Relaxed crystal structures

TiSi7C8 (P3m1), relaxed in HSE06:
{"group": "P3m1", "cell": {"a": 6.227, "c": 5.055}, "sites": [["Ti", "1a", 0, 0, 0], ["Si", "3d", 0.4997, 0.5003, 0.0092], ["Si", "1c", "2/3", "1/3", 0.5087], ["Si", "3d", 0.1687, 0.8313, 0.5096], ["C", "1a", 0, 0, 0.4071], ["C", "3d", 0.5004, 0.4996, 0.3849], ["C", "1c", "2/3", "1/3", 0.8855], ["C", "3d", 0.1757, 0.8243, 0.8808]]}

CeSiC2 (I-42d), relaxed in HSE06:
{"group": "I-42d", "cell": {"a": 5.573, "c": 6.699}, "sites": [["Si", "4a", 0, 0, 0], ["Ce", "4b", 0, 0, 0.5], ["C", "8d", 0.1764, 0.25, 0.125]]}
